Relaxed structures: bilayer CrAgP2S6

The layers stand free in vacuum.

One layer alone (2 Ag, 2 Cr, 4 P and 12 S atoms), relaxed in r2SCAN+rVV10:
20
Lattice="5.9239 0 0 0 10.5481 0 0 0 25.92" pbc="T T F"
S 1.699 1.103 14.361
S 4.661 9.445 14.361
S 4.572 2.806 14.672
S 1.61 7.742 14.672
S 1.559 4.479 14.776
S 4.521 6.069 14.776
P 2.598 2.673 15.127
P 5.56 7.875 15.127
Ag 5.528 0.646 16.23
Cr 5.526 4.395 16.23
Cr 2.565 6.153 16.23
Ag 2.566 9.902 16.23
P 2.532 2.673 17.333
P 5.494 7.875 17.333
S 3.569 4.479 17.685
S 0.607 6.069 17.685
S 0.558 2.805 17.787
S 3.52 7.743 17.787
S 3.431 1.103 18.1
S 0.469 9.445 18.1
